Relaxed structures from a DFT study of an interstitial N2 molecule in amorphous In-Ga-Zn oxide (In:Ga:Zn = 1:1:2)

They can include metastable forms and reference structures, such as a clean host or a free molecule. Learned potentials proposed many of the starting structures, and made any amorphous part.

A periodic cell (Ga18In18N2O90Zn36), relaxed in r2SCAN:
164
Lattice="12.7258 0 0 0 12.7258 0 0 0 12.7258" pbc="T T T"
In 6.605 6.001 0.028
Zn 6.246 10.166 0.035
In 3.497 2.198 0.13
Zn 10.79 7.207 0.099
O 7.204 11.799 0.071
O 4.37 4.06 0.245
Ga 0.673 8.828 0.243
O 9.98 12.183 0.434
O 12.465 0.961 0.523
O 9.936 2.437 0.456
Zn 0.78 5.557 0.582
O 7.606 7.808 0.579
O 2.326 8.445 0.835
O 12.367 10.318 0.775
O 12.573 7.313 0.948
Ga 8.321 3.143 1.019
In 1.018 12.084 1.137
O 7.015 1.826 1.153
O 2.261 1.177 1.433
O 12.291 4.309 1.402
Zn 3.591 9.701 1.538
O 2.548 5.509 1.593
Zn 8.479 11.564 1.563
Zn 10.756 0.886 1.732
O 9.51 9.742 1.665
Zn 0.426 2.491 1.793
O 5.605 9.738 1.878
O 5.622 5.879 1.956
Ga 8.788 8.077 2.021
Ga 4.22 4.661 2.1
O 10.242 6.884 2.072
Zn 10.678 4.948 2.376
Zn 2.387 7.255 2.414
O 2.435 10.994 2.443
O 8.914 4.075 2.51
In 11.179 10.652 2.611
O 4.44 2.806 2.666
O 5.002 12.671 2.747
Zn 12.032 7.495 2.846
Zn 3.148 0.096 2.87
Zn 6.022 1.55 2.852
In 5.747 7.746 2.898
O 11.654 1.98 3.049
O 0.001 12.071 3.005
O 10.011 12.294 3.13
O 3.757 8.276 3.247
Ga 5.782 11.086 3.186
O 7.524 11.569 3.27
O 1.463 2.869 3.514
O 7.734 7.855 3.48
O 11.975 9.145 3.783
O 1.006 6.894 3.878
O 3.44 4.848 3.998
Ga 3.25 2.962 4.057
Ga 8.03 3.765 4.065
In 1.04 4.814 4.1
Zn 0.225 1.009 4.237
O 7.279 2.075 4.183
O 11.584 4.856 4.159
In 1.147 10.764 4.242
Zn 10.945 2.961 4.516
Ga 8.9 11.742 4.454
O 2.074 0.072 4.568
O 6.944 5.012 4.766
O 5.268 10.403 4.771
O 5.568 7.395 5.1
Zn 4.344 5.897 5.346
In 4 8.833 5.327
O 9.242 3.205 5.42
In 7.656 6.91 5.401
O 1.957 9.303 5.448
O 9.401 10.277 5.439
Zn 10.985 5.915 5.625
Ga 1.326 7.542 5.692
O 12.368 10.958 5.716
O 3.339 2.347 5.754
O 9.725 7.316 5.797
In 11.199 9.186 5.841
Ga 8.038 1.768 5.934
O 12.029 1.899 5.858
O 8.829 0.104 5.976
Ga 2.969 0.557 6.101
O 1.302 4.618 6.151
Zn 6.337 4.066 6.45
O 2.966 7.076 6.427
O 12.366 7.39 6.414
Zn 5.69 11.136 6.491
O 4.655 12.717 6.596
Zn 10.649 1.097 6.908
O 6.556 2.209 6.909
Zn 0.044 3.378 6.928
O 4.742 4.931 6.949
O 11.012 4.658 7.194
In 2.976 3.843 7.316
O 4.454 9.69 7.28
O 7.861 4.935 7.358
O 7.497 7.527 7.448
In 9.149 11.033 7.405
Zn 0.213 11.692 7.36
O 1.899 0.001 7.47
O 7.088 10.514 7.688
Ga 5.389 1.133 7.847
O 9.131 2.055 7.803
Ga 9.335 3.947 7.783
Zn 9.356 7.732 7.758
Zn 6.135 8.78 7.882
O 11.099 12.26 7.907
O 10.384 9.387 7.971
Zn 11.942 6.227 8.105
O 1.333 2.929 8.409
Zn 3.505 6.724 8.354
In 2.878 10.254 8.425
O 4.036 2.174 8.482
O 0.865 10.328 8.616
N 11.547 2.505 8.909
In 6.771 5.902 8.896
O 5.295 7.38 8.991
O 6.339 0.237 9.11
Zn 8.077 1.098 9.182
O 3.205 4.969 9.19
O 0.682 6.026 9.174
O 10.452 6.983 9.214
In 2.318 1.125 9.263
O 8.852 11.944 9.363
N 11.501 3.454 9.46
O 2.933 8.413 9.62
Zn 6.964 11.173 9.609
O 9.12 4.213 9.662
Ga 10.667 12.246 9.691
O 3.374 11.861 9.755
Zn 11.02 8.892 9.9
Zn 4.377 3.558 9.972
O 6.111 4.231 9.957
In 1.384 4.279 10.166
O 0.652 0.323 10.269
Zn 1.365 7.374 10.335
Ga 9.591 5.822 10.421
O 7.891 6.609 10.63
O 11.325 10.806 10.593
In 0.72 10.909 10.592
O 10.774 1.004 10.723
In 4.733 8.475 10.746
Zn 7.643 3.48 10.779
O 6.712 9.581 10.757
O 2.854 2.603 10.889
O 0.35 8.821 11.14
O 7.729 1.531 11.173
Zn 8.146 8.402 11.429
Ga 12.462 1.379 11.45
O 0.084 3.177 11.524
O 1.7 5.827 11.639
Ga 3.728 11.74 11.552
O 10.06 8.648 11.683
O 10.604 5.552 11.895
Zn 9.384 0.892 12.026
O 4.909 6.884 12.008
O 4.4 10.117 12.104
O 4.691 0.53 12.184
O 1.997 11.423 12.165
Ga 6.537 0.727 12.437
Zn 3.443 5.738 12.39
Zn 10.556 10.433 12.448
Zn 11.215 3.821 12.47
O 7.768 4.36 12.519

A periodic cell (Ga18In18N2O90Zn36), relaxed in HSE06:
164
Lattice="12.7258 0 0 0 12.7258 0 0 0 12.7258" pbc="T T T"
Zn 6.214 10.199 0.031
In 3.482 2.18 0.097
In 6.607 6.004 0.074
Zn 10.797 7.212 0.09
O 7.196 11.81 0.086
O 4.35 4.024 0.273
Ga 0.687 8.844 0.254
O 9.928 2.446 0.449
O 9.978 12.184 0.425
O 12.479 0.966 0.522
Zn 0.789 5.573 0.588
O 7.626 7.786 0.581
O 12.374 10.329 0.78
O 12.577 7.329 0.943
O 2.323 8.457 0.868
Ga 8.319 3.144 1.023
In 1.026 12.097 1.141
O 7.013 1.832 1.153
O 2.277 1.182 1.426
O 12.282 4.321 1.385
O 2.561 5.518 1.585
Zn 3.581 9.696 1.597
Zn 8.489 11.552 1.562
Zn 10.764 0.88 1.724
O 9.52 9.736 1.665
Zn 0.408 2.512 1.798
O 5.596 9.744 1.883
O 5.599 5.887 1.966
Ga 8.794 8.078 2.023
Ga 4.209 4.651 2.11
O 10.243 6.889 2.065
Zn 10.673 4.954 2.375
Zn 2.391 7.247 2.43
O 8.91 4.071 2.514
O 2.426 11.014 2.451
In 11.187 10.648 2.601
O 4.448 2.827 2.722
Zn 12.03 7.505 2.838
O 5.011 12.671 2.782
Zn 3.157 0.104 2.868
Zn 6.015 1.564 2.857
In 5.743 7.749 2.907
O 11.651 1.976 3.047
O 0.001 12.066 3.001
O 10.017 12.276 3.12
Ga 5.794 11.086 3.197
O 3.767 8.272 3.254
O 7.535 11.55 3.275
O 1.456 2.896 3.511
O 7.724 7.855 3.467
O 11.949 9.148 3.781
O 0.996 6.885 3.879
O 3.41 4.869 3.999
Ga 3.233 2.989 4.075
Ga 8.036 3.766 4.073
In 1.024 4.819 4.127
Zn 0.22 1.014 4.236
O 7.279 2.085 4.185
O 11.579 4.857 4.159
In 1.149 10.789 4.246
Ga 8.909 11.743 4.449
Zn 10.948 2.961 4.519
O 2.07 0.082 4.569
O 6.978 5.022 4.79
O 5.277 10.392 4.775
O 5.564 7.399 5.093
Zn 4.324 5.91 5.348
In 4 8.839 5.324
O 9.241 3.194 5.418
In 7.654 6.924 5.382
O 1.966 9.302 5.391
O 9.417 10.293 5.444
Zn 10.976 5.903 5.637
Ga 1.321 7.563 5.675
O 12.393 10.929 5.728
O 3.314 2.356 5.759
O 9.722 7.313 5.772
In 11.199 9.19 5.832
Ga 8.032 1.771 5.931
O 12.017 1.898 5.858
O 8.829 0.109 5.965
Ga 2.952 0.571 6.107
O 1.295 4.611 6.159
O 2.954 7.098 6.422
O 12.368 7.402 6.407
Zn 6.337 4.076 6.471
Zn 5.665 11.138 6.497
O 4.631 12.719 6.601
Zn 10.631 1.081 6.895
O 6.547 2.202 6.897
Zn 0.044 3.364 6.932
O 4.714 4.915 6.927
O 11.003 4.658 7.207
In 2.962 3.838 7.318
O 4.445 9.68 7.281
O 7.856 4.917 7.401
O 7.498 7.51 7.421
In 9.142 11.029 7.398
Zn 0.227 11.684 7.369
O 1.857 0.07 7.463
Zn 9.358 7.718 7.729
O 7.088 10.508 7.675
Ga 5.381 1.133 7.839
O 9.122 2.052 7.802
Ga 9.333 3.938 7.807
Zn 6.144 8.767 7.854
O 11.099 12.251 7.9
O 10.364 9.387 7.955
Zn 11.958 6.234 8.102
Zn 3.528 6.715 8.344
O 1.329 2.942 8.422
O 4.027 2.164 8.478
In 2.911 10.209 8.483
O 0.911 10.338 8.628
N 11.534 2.46 8.901
In 6.786 5.906 8.915
O 5.318 7.377 8.989
O 6.335 0.226 9.089
Zn 8.068 1.086 9.183
O 3.195 4.966 9.175
O 0.664 6.025 9.21
O 10.454 6.987 9.195
In 2.304 1.133 9.256
O 8.857 11.936 9.348
N 11.505 3.413 9.431
O 2.968 8.383 9.636
Zn 6.971 11.162 9.593
O 9.143 4.201 9.683
O 3.367 11.854 9.75
Ga 10.67 12.236 9.678
Zn 4.376 3.56 9.94
O 6.114 4.228 9.941
Zn 10.979 8.903 9.877
In 1.385 4.283 10.166
O 0.665 0.321 10.283
Ga 9.608 5.825 10.405
Zn 1.377 7.368 10.359
O 7.917 6.611 10.607
O 11.338 10.8 10.573
In 0.724 10.915 10.594
O 10.784 0.979 10.725
Zn 7.639 3.5 10.793
In 4.767 8.45 10.753
O 6.718 9.576 10.763
O 2.853 2.599 10.877
O 7.72 1.534 11.173
O 0.399 8.842 11.157
Ga 12.466 1.376 11.45
Zn 8.148 8.388 11.435
O 0.078 3.172 11.502
Ga 3.721 11.735 11.543
O 1.719 5.81 11.643
O 10.063 8.659 11.674
O 10.602 5.561 11.888
Zn 9.387 0.904 12.02
O 4.934 6.853 11.993
O 4.398 10.11 12.061
O 4.691 0.524 12.179
O 1.994 11.438 12.166
Ga 6.536 0.734 12.442
Zn 3.459 5.719 12.403
Zn 10.576 10.441 12.439
Zn 11.219 3.828 12.453
O 7.743 4.365 12.54
